Relaxed point defects in TaSb3O8 (Pc)

Each is one defect in a periodic cell, named by the atoms that it adds and removes. Nearby atoms may have rearranged, and its site needn't be the most stable one. Unless it was free, the lattice is the bulk crystal's, which may come from another functional.

One Sb vacancy (O64Sb23Ta8, charge +3), loosely relaxed in r2SCAN:
95
Lattice="0 -11.0128 0 9.7919 -5.5064 -0.0052 0.0329 0 11.866" pbc="T T T"
Ta 9.732 -10.518 0.039
Ta 9.746 -16.12 0.115
Ta 4.9 -10.437 0.095
Sb 2.462 -2.228 0.136
Sb 7.387 -13.257 0.253
O 3.582 -6.425 0.383
O 8.314 -9.38 0.461
O 3.476 -9.206 0.568
O 3.811 -11.984 0.703
O 8.602 -6.59 0.707
O 3.558 -3.71 0.765
O 8.84 -12.142 1.121
O 8.242 -14.896 1.215
O 6.427 -7.883 1.783
O 1.576 -7.741 1.757
O 5.677 -5.136 1.803
O 0.84 -10.627 1.91
O 5.599 -10.532 1.932
O 0.71 -5.128 1.998
O 1.68 -2.338 1.996
O 6.495 -13.35 2.076
Sb 4.975 -6.914 2.864
Sb 7.044 -9.596 2.962
Sb 2.115 -9.513 3.023
Sb 0.251 -6.88 3.045
Sb 6.937 -4.182 2.974
Sb 4.987 -12.327 3.054
Sb 2.222 -4.138 3.077
Sb 0.23 -1.319 3.165
O 0.686 -8.548 3.931
O 5.629 -8.612 4.025
O 6.271 -5.944 4.018
O 5.575 -3.207 4.085
O 8.503 -12.408 4.237
O 6.249 -11.233 4.188
O 0.959 -3.062 4.23
O 1.475 -5.913 4.31
O 8.217 -4.633 4.347
O 1.551 -11.279 4.356
O 8.747 -7.263 5.275
O 3.683 -10.14 5.43
O 8.732 -10.111 5.355
O 3.681 -4.749 5.395
O 3.642 -12.94 5.454
O 3.524 -7.51 5.552
Ta 7.457 -11.568 5.738
Ta 7.386 -5.962 5.781
Sb 5.004 -8.803 5.89
Sb 4.919 -3.346 5.984
Sb 0.09 -3.224 6.021
Ta 2.517 -11.542 6.078
Ta 2.395 -6.08 6.124
O 6.275 -12.946 6.398
O 6.179 -7.301 6.385
O 6.367 -10.085 6.493
O 6.297 -4.569 6.556
O 1.488 -4.361 6.716
O 1.127 -1.696 6.77
O 1.74 -10.178 7.547
O 1.187 -6.797 7.561
O 8.271 -11.506 7.715
O 8.298 -5.779 7.651
O 3.791 -11.521 7.81
O 4.462 -8.71 7.818
O 8.936 -8.639 7.777
O 3.539 -5.827 7.783
O 4.153 -3.195 7.859
O 9.23 -14.141 8.147
Sb 3.175 -9.814 8.727
Sb 7.575 -9.759 8.774
Sb 2.658 -4.193 8.843
Sb 9.582 -12.422 8.947
Sb 9.541 -6.86 8.88
Sb 7.72 -15.099 8.95
Sb 4.784 -6.821 8.982
Sb 4.833 -12.645 9.116
O 3.153 -8.076 9.822
O 9.048 -10.702 9.96
O 8.105 -7.907 9.971
O 4.142 -5.063 10.006
O 4.068 -10.776 10.141
O 3.249 -2.417 10.119
O 8.854 -5.191 10.199
O 8.326 -13.377 10.345
O 1.068 -6.517 10.804
O 5.957 -9.015 11.162
O 6.158 -6.279 11.209
O 1.014 -9.144 11.299
O 6.086 -3.483 11.379
O 1.254 -0.886 11.353
O 6.392 -11.727 11.508
O 1.204 -3.692 11.501
Sb 2.344 -7.794 11.742
Sb 7.293 -7.732 11.784
Ta 4.876 -4.918 11.823

One Sb vacancy (O64Sb23Ta8, charge -1), loosely relaxed in r2SCAN:
95
Lattice="0 -11.0128 0 9.7919 -5.5064 -0.0052 0.0329 0 11.866" pbc="T T T"
Sb 2.533 -7.656 0.015
Sb 7.388 -7.625 0.023
Ta 0.03 -4.829 0.021
Sb 2.525 -2.114 0.04
Sb 7.427 -13.167 0.134
Ta 0.11 -10.38 0.084
O 3.585 -9.223 0.527
O 4.014 -12.025 0.635
O 3.968 -6.481 0.624
O 3.468 -3.729 0.641
O 8.39 -14.739 0.721
O 8.355 -9.248 0.714
O 8.804 -6.503 0.653
O 8.94 -12.056 1.16
O 0.799 -10.534 1.81
O 5.728 -10.475 1.917
O 1.925 -7.702 1.874
O 6.523 -7.732 1.894
O 5.694 -4.987 1.884
O 1.683 -2.206 1.915
O 6.556 -13.238 1.963
O 0.826 -4.959 1.971
Sb 0.529 -6.819 2.738
Sb 5.064 -6.761 2.938
Sb 0.23 -1.08 2.89
Sb 5.106 -12.223 2.994
Sb 7.12 -9.498 3.016
Sb 7.111 -4.056 3.027
Sb 2.223 -3.913 3.103
O 0.065 -8.3 3.845
O 5.673 -14.135 4.132
O 1.62 -11.506 4.149
O 5.664 -8.623 4.126
O 1.613 -5.898 4.115
O 6.49 -5.909 4.144
O 6.536 -11.368 4.172
O 0.727 -3.18 4.154
O 8.701 -15.891 5.293
O 3.816 -4.898 5.319
O 3.428 -2.188 5.32
O 3.904 -10.447 5.371
O 8.724 -10.427 5.434
O 3.456 -7.665 5.41
O 8.347 -7.669 5.442
O 8.125 -13.232 5.642
Ta 2.397 -11.606 5.818
Sb 9.708 -14.337 5.865
Ta 2.44 -6.148 5.947
Ta 7.307 -6.139 5.936
Sb 4.867 -3.373 5.941
Ta 7.281 -11.602 6.001
Sb 4.879 -8.898 5.956
Sb 9.802 -8.884 5.989
O 1.39 -9.978 6.449
O 0.909 -7.265 6.483
O 5.847 -7.29 6.603
O 1.426 -4.565 6.641
O 6.275 -4.549 6.613
O 0.992 -1.795 6.649
O 5.721 -12.738 6.653
O 6.297 -10.017 6.698
O 3.238 -11.549 7.828
O 4.079 -8.792 7.836
O 3.242 -6.056 7.813
O 8.154 -6.033 7.822
O 4.032 -3.309 7.814
O 9.065 -14.316 7.872
O 8.094 -11.563 7.915
O 9.012 -8.822 7.875
Sb 4.687 -12.544 8.815
Sb 9.585 -12.516 8.901
Sb 2.717 -9.824 8.942
Sb 4.69 -7.006 8.877
Sb 9.619 -6.975 8.902
Sb 2.662 -4.27 8.943
Sb 7.648 -15.289 8.975
Sb 7.574 -9.746 8.991
O 4.212 -10.643 10.048
O 3.253 -7.86 10.017
O 4.148 -5.119 10.04
O 3.25 -2.424 10.038
O 8.224 -7.918 10.069
O 9.057 -5.172 10.071
O 8.287 -13.413 10.167
O 9.003 -10.667 10.165
O 1.508 -11.648 11.24
O 1.13 -8.864 11.301
O 6.08 -8.898 11.258
O 6.379 -6.111 11.25
O 6.031 -14.355 11.351
O 6.575 -11.584 11.395
O 1.409 -6.147 11.378
O 1.087 -3.365 11.387
Ta 4.968 -4.864 11.842
Ta 4.993 -10.386 11.861

One Sb vacancy (O64Sb23Ta8, charge -3), loosely relaxed in r2SCAN:
95
Lattice="0 -11.0128 0 9.7919 -5.5064 -0.0052 0.0329 0 11.866" pbc="T T T"
Sb 7.377 -13.129 0.022
Ta 4.906 -10.36 0.001
Sb 2.462 -7.61 0.017
Sb 2.474 -2.105 0.041
Sb 7.384 -7.608 0.058
O 8.354 -14.695 0.712
O 3.902 -11.962 0.71
O 8.79 -11.942 0.724
O 3.431 -9.204 0.656
O 8.355 -9.188 0.722
O 3.853 -6.441 0.704
O 3.411 -3.715 0.679
O 8.789 -6.448 0.771
O 6.582 -13.195 1.927
O 0.808 -10.479 1.916
O 5.696 -10.447 1.912
O 1.614 -7.721 1.893
O 6.55 -7.711 1.93
O 0.803 -4.961 1.903
O 5.692 -4.951 1.91
O 1.641 -2.199 1.92
Sb 0.2 -6.718 2.948
Sb 5.141 -12.247 2.975
Sb 2.201 -9.514 2.999
Sb 7.13 -9.505 3.004
Sb 5.143 -6.716 3.029
Sb 2.215 -4.001 2.992
Sb 7.136 -4.047 3.021
Sb 0.201 -1.206 2.964
O 5.707 -14.123 4.114
O 1.677 -11.384 4.129
O 6.555 -11.375 4.144
O 0.773 -8.641 4.129
O 5.698 -8.622 4.127
O 1.672 -5.888 4.102
O 6.59 -5.877 4.124
O 0.778 -3.142 4.124
O 8.789 -15.94 5.337
O 3.895 -10.408 5.328
O 8.355 -7.697 5.342
O 3.853 -4.877 5.282
O 8.372 -13.188 5.351
O 8.779 -10.44 5.367
O 3.518 -7.652 5.379
O 3.524 -2.147 5.361
Ta 2.46 -11.655 5.922
Ta 2.452 -6.137 5.904
Sb 4.922 -3.4 5.941
Sb 9.807 -14.415 5.991
Ta 7.372 -11.681 5.951
Sb 4.931 -8.901 5.958
Sb 9.788 -8.884 5.971
Ta 7.401 -6.116 6.076
O 1.028 -7.278 6.505
O 1.031 -1.793 6.536
O 5.878 -12.818 6.6
O 6.339 -10.076 6.613
O 1.513 -10.041 6.597
O 5.873 -7.32 6.623
O 6.279 -4.595 6.568
O 1.475 -4.527 6.592
O 9.054 -14.363 7.771
O 3.302 -11.553 7.822
O 8.131 -11.592 7.832
O 9.067 -8.869 7.85
O 4.101 -8.801 7.839
O 8.153 -6.241 7.774
O 3.296 -6.026 7.805
O 4.081 -3.291 7.826
Sb 9.464 -12.8 8.888
Sb 4.718 -12.546 8.893
Sb 2.694 -9.788 8.918
Sb 7.629 -9.781 8.881
Sb 4.725 -6.991 8.885
Sb 2.667 -4.282 8.908
Sb 9.521 -6.813 9.028
O 3.274 -7.876 10.041
O 8.043 -13.354 10.087
O 4.144 -10.627 10.07
O 8.989 -10.563 10.115
O 8.155 -7.868 10.088
O 4.13 -5.122 10.057
O 3.272 -2.385 10.056
O 9.025 -5.212 10.16
O 1.485 -11.593 11.335
O 6.337 -11.595 11.342
O 1.07 -8.828 11.289
O 1.449 -6.086 11.298
O 1.072 -3.322 11.333
O 5.981 -8.842 11.358
O 6.32 -6.119 11.354
O 5.913 -3.31 11.419
Ta 9.786 -15.86 11.801
Ta 9.813 -10.361 11.822
Ta 4.938 -4.858 11.859

One Sb vacancy (O64Sb23Ta8, charge -5), loosely relaxed in r2SCAN:
95
Lattice="0 -11.0128 0 9.7919 -5.5064 -0.0052 0.0329 0 11.866" pbc="T T T"
Sb 7.369 -13.151 0.01
Ta 4.898 -10.36 0.014
Ta 4.822 -4.844 0.017
Sb 2.429 -2.081 0.046
Sb 2.436 -7.581 0.056
O 8.332 -14.727 0.69
O 3.89 -11.986 0.706
O 8.807 -12.01 0.712
O 3.452 -9.175 0.678
O 3.325 -3.702 0.67
O 8.277 -9.338 0.782
O 3.789 -6.397 0.796
O 9.122 -6.311 1.071
O 5.747 -5.016 1.829
O 6.571 -13.225 1.917
O 5.692 -10.471 1.915
O 1.633 -7.678 1.932
O 0.796 -4.958 1.918
O 1.644 -2.155 1.941
O 1.018 -10.347 1.956
O 6.395 -7.78 1.982
Sb 7.134 -9.441 2.922
Sb 0.232 -1.02 2.913
Sb 5.15 -12.266 2.983
Sb 0.209 -6.701 2.972
Sb 7.143 -4.079 2.987
Sb 2.199 -3.975 2.983
Sb 2.34 -9.412 3.081
Sb 5.109 -6.763 3.11
O 5.699 -14.177 4.092
O 6.559 -11.443 4.144
O 1.856 -11.3 4.115
O 1.692 -5.895 4.12
O 6.604 -5.872 4.103
O 0.779 -3.17 4.11
O 0.823 -8.622 4.157
O 5.668 -8.63 4.165
O 8.82 -15.939 5.312
O 8.386 -13.226 5.341
O 8.816 -10.483 5.318
O 8.351 -7.705 5.329
O 3.889 -4.911 5.331
O 3.966 -10.427 5.413
O 3.543 -2.169 5.358
O 3.518 -7.672 5.453
Ta 2.493 -11.657 5.913
Ta 7.398 -11.694 5.923
Sb 9.791 -8.894 5.912
Ta 2.459 -6.145 5.932
Sb 4.943 -3.408 5.95
Sb 0.037 -8.918 5.995
Sb 4.972 -8.898 6.019
Ta 7.423 -6.127 6.055
O 1.017 -7.274 6.531
O 1.037 -1.788 6.485
O 5.898 -12.827 6.595
O 6.422 -10.071 6.598
O 1.535 -10.046 6.601
O 5.932 -7.306 6.582
O 6.321 -4.581 6.575
O 1.491 -4.503 6.562
O 8.226 -6.188 7.737
O 9.095 -14.394 7.786
O 8.187 -11.658 7.788
O 3.287 -11.572 7.846
O 9.071 -8.93 7.762
O 3.173 -5.987 7.846
O 4.063 -3.297 7.826
O 4.183 -8.829 7.877
Sb 7.613 -9.804 8.839
Sb 2.537 -4.226 8.825
Sb 9.483 -12.808 8.894
Sb 4.685 -12.556 8.941
Sb 2.755 -9.764 8.892
Sb 9.522 -6.889 8.997
Sb 4.703 -6.772 9.074
O 8.068 -7.983 9.819
O 8.031 -13.377 10.066
O 4.127 -10.668 10.079
O 8.983 -10.569 10.102
O 3.317 -7.826 10.104
O 3.925 -5.049 10.055
O 3.22 -2.376 10.059
O 8.957 -5.406 10.294
O 5.906 -6.152 10.978
O 6.327 -11.621 11.35
O 1.553 -11.523 11.288
O 5.94 -8.905 11.259
O 1.077 -8.803 11.298
O 1.429 -6.064 11.324
O 5.893 -3.333 11.421
O 0.962 -3.25 11.365
Ta 9.745 -10.349 11.841
Sb 7.354 -7.541 11.79
Ta 0.043 -10.367 11.861

One Sb vacancy (O64Sb23Ta8, charge +2, atomic moments summing to 0.8 μB), loosely relaxed in r2SCAN:
95
Lattice="0 -11.0128 0 9.7919 -5.5064 -0.0052 0.0329 0 11.866" pbc="T T T"
Ta 4.905 -10.426 0.046
Ta 9.765 -16.085 0.087
Ta 9.763 -10.504 0.058
Sb 2.481 -2.208 0.132
Sb 7.406 -13.251 0.272
O 8.358 -9.348 0.482
O 3.588 -6.358 0.486
O 3.52 -9.167 0.564
O 3.791 -11.936 0.713
O 8.622 -6.561 0.717
O 3.609 -3.659 0.768
O 8.275 -14.878 1.207
O 8.846 -12.123 1.156
O 6.445 -7.873 1.803
O 1.588 -7.734 1.763
O 5.701 -5.145 1.817
O 0.844 -10.635 1.886
O 5.602 -10.536 1.932
O 0.734 -5.126 2.003
O 1.678 -2.338 1.982
O 6.505 -13.351 2.088
Sb 4.973 -6.933 2.879
Sb 7.034 -9.597 2.975
Sb 2.119 -9.519 3.001
Sb 6.935 -4.18 2.988
Sb 4.982 -12.303 3.057
Sb 0.255 -6.886 3.052
Sb 2.228 -4.145 3.099
Sb 0.216 -1.323 3.105
O 0.677 -8.57 3.912
O 5.644 -8.608 4.062
O 6.231 -5.947 4.054
O 5.578 -3.218 4.089
O 6.271 -11.246 4.192
O 0.93 -3.081 4.207
O 8.526 -12.419 4.271
O 1.544 -11.299 4.274
O 1.487 -5.921 4.305
O 8.22 -4.674 4.33
O 3.787 -10.255 5.281
O 8.7 -7.289 5.279
O 3.651 -12.979 5.431
O 8.694 -10.104 5.363
O 3.677 -4.782 5.406
O 3.473 -7.565 5.551
Ta 7.447 -11.576 5.753
Ta 7.334 -6.012 5.786
Sb 4.945 -8.856 5.926
Ta 2.481 -11.524 6.01
Sb 4.909 -3.353 5.984
Sb 0.078 -3.233 6.005
Ta 2.401 -6.094 6.153
O 6.283 -12.961 6.404
O 6.122 -7.335 6.42
O 6.337 -10.112 6.539
O 6.295 -4.575 6.551
O 1.439 -4.411 6.696
O 1.114 -1.722 6.725
O 1.767 -10.073 7.11
O 1.207 -6.819 7.62
O 8.275 -11.508 7.734
O 8.264 -5.797 7.66
O 3.58 -11.555 7.844
O 4.303 -8.771 7.841
O 8.934 -8.639 7.78
O 3.554 -5.839 7.786
O 4.169 -3.201 7.86
O 9.251 -14.152 8.168
Sb 2.882 -9.836 8.745
Sb 7.576 -9.757 8.793
Sb 7.714 -15.096 8.943
Sb 9.536 -6.868 8.854
Sb 2.715 -4.193 8.864
Sb 9.58 -12.421 8.97
Sb 4.763 -6.91 8.993
Sb 4.802 -12.547 9.08
O 3.22 -7.915 9.919
O 9.054 -10.692 9.975
O 8.14 -7.897 9.985
O 4.163 -5.071 10.026
O 4.187 -10.742 10.091
O 3.281 -2.401 10.127
O 8.859 -5.177 10.192
O 8.347 -13.366 10.36
O 1.06 -6.493 10.857
O 6.019 -9.013 11.179
O 6.16 -6.287 11.228
O 1.056 -9.11 11.326
O 1.259 -0.876 11.333
O 6.134 -3.491 11.386
O 6.406 -11.733 11.522
O 1.24 -3.688 11.5
Sb 2.392 -7.737 11.761
Sb 7.323 -7.714 11.805
Ta 4.897 -4.904 11.828

One Sb vacancy (O64Sb23Ta8, charge -2, atomic moments summing to 0.8 μB), loosely relaxed in r2SCAN:
95
Lattice="0 -11.0128 0 9.7919 -5.5064 -0.0052 0.0329 0 11.866" pbc="T T T"
Sb 2.481 -7.621 0.042
Sb 7.364 -7.622 0.013
Ta 0.008 -4.86 0.032
Sb 2.475 -2.101 0.042
Sb 7.389 -13.126 0.059
Ta 0.068 -10.354 0.085
O 3.534 -9.194 0.542
O 8.762 -6.477 0.648
O 3.454 -3.706 0.645
O 8.341 -14.717 0.691
O 3.943 -11.993 0.669
O 8.329 -9.224 0.692
O 3.943 -6.463 0.658
O 8.826 -12.004 0.831
O 0.771 -10.522 1.808
O 6.535 -13.22 1.929
O 5.726 -10.476 1.897
O 6.505 -7.727 1.891
O 1.842 -7.632 1.878
O 0.774 -4.98 1.949
O 5.704 -4.973 1.889
O 1.655 -2.2 1.918
Sb 0.452 -6.912 2.926
Sb 0.243 -1.068 2.914
Sb 5.095 -12.216 2.978
Sb 7.123 -9.494 2.989
Sb 5.069 -6.748 2.955
Sb 2.17 -3.98 3.043
Sb 7.106 -4.018 2.996
O 5.674 -14.135 4.124
O 6.544 -11.373 4.149
O 5.673 -8.623 4.122
O 0.614 -8.54 4.084
O 6.526 -5.895 4.133
O 1.631 -11.496 4.175
O 1.653 -5.881 4.155
O 0.743 -3.174 4.152
O 3.912 -10.443 5.381
O 8.756 -10.426 5.415
O 3.478 -7.67 5.437
O 8.362 -7.683 5.435
O 3.849 -4.908 5.354
O 8.738 -4.905 5.369
O 3.469 -2.179 5.366
O 8.271 -13.202 5.487
Ta 2.422 -11.621 5.841
Sb 9.794 -14.376 5.918
Ta 7.338 -6.147 5.932
Ta 7.329 -11.633 5.958
Sb 4.907 -8.905 5.964
Ta 2.454 -6.157 5.956
Sb 0.032 -3.384 5.99
Sb 4.895 -3.383 5.956
O 5.822 -12.782 6.632
O 1.436 -10.028 6.587
O 0.96 -7.278 6.609
O 5.87 -7.304 6.611
O 6.304 -4.558 6.616
O 6.332 -10.041 6.66
O 1.446 -4.562 6.656
O 1.007 -1.806 6.652
O 3.248 -11.553 7.84
O 8.15 -6.052 7.831
O 3.26 -6.043 7.837
O 4.067 -3.302 7.836
O 9.029 -14.316 7.853
O 8.13 -11.569 7.869
O 4.096 -8.807 7.85
O 9.017 -8.824 7.867
Sb 4.681 -12.522 8.87
Sb 9.591 -12.52 8.901
Sb 2.684 -9.815 8.921
Sb 4.68 -7.017 8.908
Sb 9.606 -6.976 8.922
Sb 2.664 -4.266 8.934
Sb 7.578 -9.763 8.959
Sb 7.614 -4.281 8.959
O 3.239 -7.861 10.037
O 8.212 -13.416 10.091
O 8.997 -10.658 10.127
O 4.159 -10.643 10.055
O 8.186 -7.909 10.051
O 9.036 -5.159 10.061
O 4.133 -5.114 10.055
O 3.251 -2.402 10.054
O 1.47 -11.625 11.234
O 5.998 -14.357 11.333
O 6.42 -11.609 11.294
O 6.036 -8.886 11.263
O 1.081 -8.83 11.302
O 1.449 -6.09 11.309
O 6.344 -6.111 11.252
O 1.066 -3.351 11.377
Ta 4.937 -4.855 11.846
Ta 4.937 -10.367 11.859

One O vacancy (O63Sb24Ta8, charge +2), loosely relaxed in r2SCAN:
95
Lattice="0 -11.0128 0 9.7919 -5.5064 -0.0052 0.0329 0 11.866" pbc="T T T"
Sb 7.344 -7.583 0.025
Ta 4.881 -4.838 -0.001
Sb 2.481 -2.084 0.031
Sb 7.396 -13.137 0.107
O 8.375 -14.715 0.726
O 3.842 -11.892 0.747
O 8.302 -9.2 0.653
O 3.843 -6.432 0.697
O 8.781 -6.442 0.686
O 3.433 -3.676 0.689
O 8.818 -11.941 0.82
O 3.391 -9.192 0.775
O 0.883 -10.471 1.86
O 5.667 -10.453 1.929
O 1.635 -7.724 1.922
O 6.557 -7.697 1.923
O 5.69 -4.974 1.902
O 0.798 -4.937 1.885
O 1.65 -2.206 1.913
O 6.572 -13.215 1.954
Sb 2.48 -9.537 2.556
Sb 0.177 -6.602 2.829
Sb 5.131 -12.27 3.031
Sb 7.114 -9.501 2.983
Sb 5.113 -6.735 2.987
Sb 2.266 -3.97 2.992
Sb 7.131 -4.04 3.003
Sb 0.242 -1.232 3.02
O 5.704 -14.147 4.133
O 1.679 -11.413 4.142
O 5.702 -8.638 4.136
O 1.679 -5.892 4.086
O 0.8 -3.13 4.117
O 6.571 -11.402 4.157
O 6.545 -5.88 4.156
O 8.81 -15.918 5.284
O 3.884 -4.923 5.347
O 8.417 -13.232 5.39
O 3.888 -10.439 5.379
O 8.775 -10.431 5.35
O 3.542 -7.677 5.378
O 8.427 -7.663 5.39
O 3.51 -2.186 5.387
Ta 2.466 -11.68 5.891
Ta 7.378 -11.682 5.931
Ta 2.463 -6.176 5.871
Ta 7.347 -6.188 5.932
Sb 4.935 -8.927 5.973
Sb 0.05 -3.416 5.964
Sb 4.942 -3.416 5.967
Sb 9.698 -14.482 6.197
O 1.023 -7.412 6.438
O 5.914 -12.83 6.606
O 6.378 -10.072 6.649
O 5.935 -7.333 6.605
O 1.441 -4.613 6.628
O 6.381 -4.56 6.641
O 1.028 -1.84 6.632
O 1.415 -10.098 6.655
O 3.271 -11.562 7.837
O 8.146 -11.555 7.846
O 8.983 -8.813 7.831
O 3.239 -6.065 7.819
O 8.174 -6.018 7.82
O 4.114 -3.316 7.842
O 4.124 -8.814 7.851
O 8.933 -14.307 7.966
Sb 7.505 -9.765 8.835
Sb 4.684 -12.544 8.893
Sb 2.696 -9.818 8.905
Sb 4.674 -6.994 8.911
Sb 9.581 -7.031 8.902
Sb 2.664 -4.297 8.881
Sb 9.542 -12.442 9.034
Sb 7.502 -4.335 8.974
O 8.127 -7.89 10.047
O 8.155 -13.375 10.138
O 4.133 -10.633 10.108
O 8.953 -10.642 10.082
O 3.28 -7.899 10.072
O 4.103 -5.128 10.076
O 8.99 -5.137 10.078
O 3.267 -2.388 10.068
O 1.446 -11.603 11.273
O 1.075 -8.836 11.326
O 1.377 -6.093 11.263
O 6.326 -6.077 11.276
O 1.059 -3.314 11.341
O 5.98 -14.338 11.379
O 6.385 -11.603 11.366
O 5.916 -8.812 11.373
Ta 9.818 -15.884 11.828
Ta 4.997 -10.403 11.848
Ta 9.787 -10.285 11.818
Sb 2.48 -7.567 11.84

One O vacancy (O63Sb24Ta8, charge -2), loosely relaxed in r2SCAN:
95
Lattice="0 -11.0128 0 9.7919 -5.5064 -0.0052 0.0329 0 11.866" pbc="T T T"
Ta 9.778 -15.839 0.006
Sb 7.35 -13.074 0.025
Ta 9.781 -10.313 0
Sb 2.474 -7.645 0.009
Sb 7.311 -7.444 -0.001
Sb 2.487 -2.013 0.027
Ta 4.785 -4.866 0.067
O 8.307 -9.143 0.547
O 3.996 -11.976 0.637
O 4.037 -6.589 0.59
O 3.401 -9.223 0.698
O 3.586 -3.59 0.66
O 8.468 -14.721 0.816
O 8.873 -11.898 0.786
O 9.056 -6.481 0.847
O 5.765 -10.535 1.849
O 0.95 -10.447 1.887
O 1.672 -7.667 1.91
O 5.723 -5.078 1.885
O 0.799 -4.903 1.938
O 1.71 -2.174 1.925
O 6.57 -7.809 2.034
O 6.498 -13.309 2.099
Sb 0.213 -1.135 2.838
Sb 0.178 -6.697 2.882
Sb 5.091 -12.273 3.022
Sb 7.137 -9.564 2.99
Sb 2.283 -9.464 3.006
Sb 5.13 -6.85 3.037
Sb 7.08 -4.038 3.03
Sb 2.204 -4.013 3.093
O 1.715 -11.38 4.112
O 0.761 -8.673 4.096
O 1.666 -5.895 4.122
O 6.519 -11.419 4.179
O 5.687 -8.716 4.166
O 6.495 -5.964 4.198
O 0.775 -3.168 4.158
O 5.613 -3.197 4.176
O 8.331 -13.26 5.388
O 3.879 -10.476 5.391
O 8.758 -10.487 5.356
O 8.32 -7.762 5.41
O 3.492 -7.721 5.407
O 8.746 -4.985 5.359
O 3.83 -4.942 5.357
O 3.455 -2.227 5.423
Sb 9.798 -14.463 5.918
Ta 2.419 -11.692 5.893
Ta 2.44 -6.191 5.918
Ta 7.345 -11.705 5.965
Sb 4.917 -8.967 5.995
Sb 9.788 -8.953 5.964
Ta 7.348 -6.202 5.987
Sb 4.894 -3.448 6
O 5.871 -12.867 6.631
O 1.441 -10.094 6.589
O 0.97 -7.342 6.555
O 1.43 -4.612 6.627
O 6.287 -4.645 6.617
O 0.956 -1.827 6.585
O 6.32 -10.139 6.657
O 5.858 -7.378 6.68
O 9.085 -14.38 7.816
O 3.197 -11.595 7.837
O 8.18 -11.627 7.825
O 9.037 -8.88 7.837
O 3.264 -6.089 7.822
O 8.147 -6.119 7.829
O 4.065 -8.862 7.857
O 4.095 -3.34 7.871
Sb 9.665 -12.576 8.803
Sb 9.576 -7.083 8.842
Sb 4.657 -12.478 8.905
Sb 2.595 -9.827 8.946
Sb 4.666 -7.103 8.882
Sb 7.566 -15.204 9.025
Sb 7.582 -9.823 9.042
Sb 2.683 -4.319 8.952
O 8.292 -13.472 9.972
O 8.201 -7.987 9.99
O 3.186 -7.928 10.005
O 4.038 -10.661 10.056
O 9.101 -10.667 10.069
O 4.052 -5.217 10.122
O 3.307 -2.43 10.081
O 8.905 -5.194 10.162
O 6.427 -11.229 10.96
O 6.293 -4.138 11.105
O 1.513 -11.544 11.211
O 5.792 -8.693 11.239
O 1.067 -8.828 11.284
O 1.513 -6.059 11.372
O 1.16 -3.329 11.381
Ta 5.011 -10.309 11.803

One O vacancy (O63Sb24Ta8, charge -4), loosely relaxed in r2SCAN:
95
Lattice="0 -11.0128 0 9.7919 -5.5064 -0.0052 0.0329 0 11.866" pbc="T T T"
Ta 9.761 -15.864 0.019
Ta 9.674 -10.437 0.063
Sb 7.319 -7.565 0.054
Sb 2.468 -2.091 0.119
Ta 4.915 -4.933 0.179
O 3.99 -11.983 0.627
O 8.58 -11.995 0.558
O 3.704 -3.537 0.621
O 8.197 -9.213 0.668
O 8.819 -6.516 0.702
O 8.368 -14.76 0.757
O 3.316 -9.416 0.914
O 4.067 -6.247 1.052
O 6.567 -13.086 1.946
O 0.826 -10.5 1.91
O 5.738 -10.405 1.888
O 1.463 -7.776 1.895
O 0.594 -5.125 1.902
O 6.606 -7.615 1.986
O 5.91 -4.848 1.976
O 1.751 -2.162 1.963
Sb 2.289 -9.417 2.812
Sb 7.264 -14.757 2.911
Sb 7.162 -9.49 2.925
Sb 5.099 -12.205 3.016
Sb 0.026 -6.929 2.993
Sb 0.303 -1.258 2.961
Sb 5.208 -6.627 3.094
Sb 2.188 -4.346 3.155
O 5.738 -13.977 4.038
O 0.705 -8.658 4.109
O 5.751 -8.585 4.115
O 1.405 -6.017 4.129
O 1.666 -11.45 4.163
O 6.547 -11.343 4.172
O 0.872 -3.25 4.192
O 6.567 -5.803 4.312
O 3.435 -4.925 4.837
O 3.939 -10.453 5.315
O 8.912 -5.035 5.338
O 3.525 -2.149 5.32
O 8.792 -10.476 5.416
O 8.444 -7.751 5.417
O 3.549 -7.646 5.369
O 8.333 -13.249 5.453
Ta 2.487 -11.693 5.887
Ta 7.333 -11.688 5.947
Sb 4.954 -8.923 5.904
Ta 2.438 -6.178 5.942
Sb 4.929 -3.479 5.893
Sb 0.044 -8.952 5.961
Ta 7.471 -6.178 5.979
Sb 0.06 -3.449 6.022
O 1.022 -7.354 6.539
O 1.537 -10.044 6.58
O 6.39 -10.026 6.612
O 5.916 -7.321 6.645
O 1.08 -1.861 6.633
O 5.868 -12.753 6.705
O 1.439 -4.632 6.706
O 6.785 -4.643 6.913
O 3.468 -5.938 7.639
O 4.131 -8.875 7.738
O 9.112 -14.397 7.834
O 3.3 -11.554 7.797
O 8.085 -11.53 7.851
O 9.011 -8.86 7.878
O 8.347 -6.192 7.899
O 4.075 -3.233 8.015
Sb 4.681 -7.103 8.73
Sb 4.696 -12.508 8.824
Sb 2.574 -9.753 8.841
Sb 7.653 -4.379 8.788
Sb 7.498 -9.769 8.868
Sb 9.594 -12.35 8.991
Sb 9.664 -7.09 9.081
Sb 2.732 -4.179 9.135
O 2.999 -7.827 9.588
O 8.251 -13.347 9.996
O 8.928 -10.577 10.029
O 4.007 -10.432 10.107
O 8.115 -7.901 10.102
O 9.104 -5.26 10.086
O 3.217 -2.346 10.115
O 4.143 -5.105 10.219
O 1.166 -6.109 11.076
O 6.321 -11.359 11.171
O 1.019 -8.906 11.187
O 1.459 -11.626 11.35
O 6.457 -5.942 11.32
O 5.76 -8.61 11.428
O 1.113 -3.424 11.483
Sb 7.147 -13.144 11.709
Sb 2.429 -7.596 11.698
Ta 4.863 -10.302 11.855
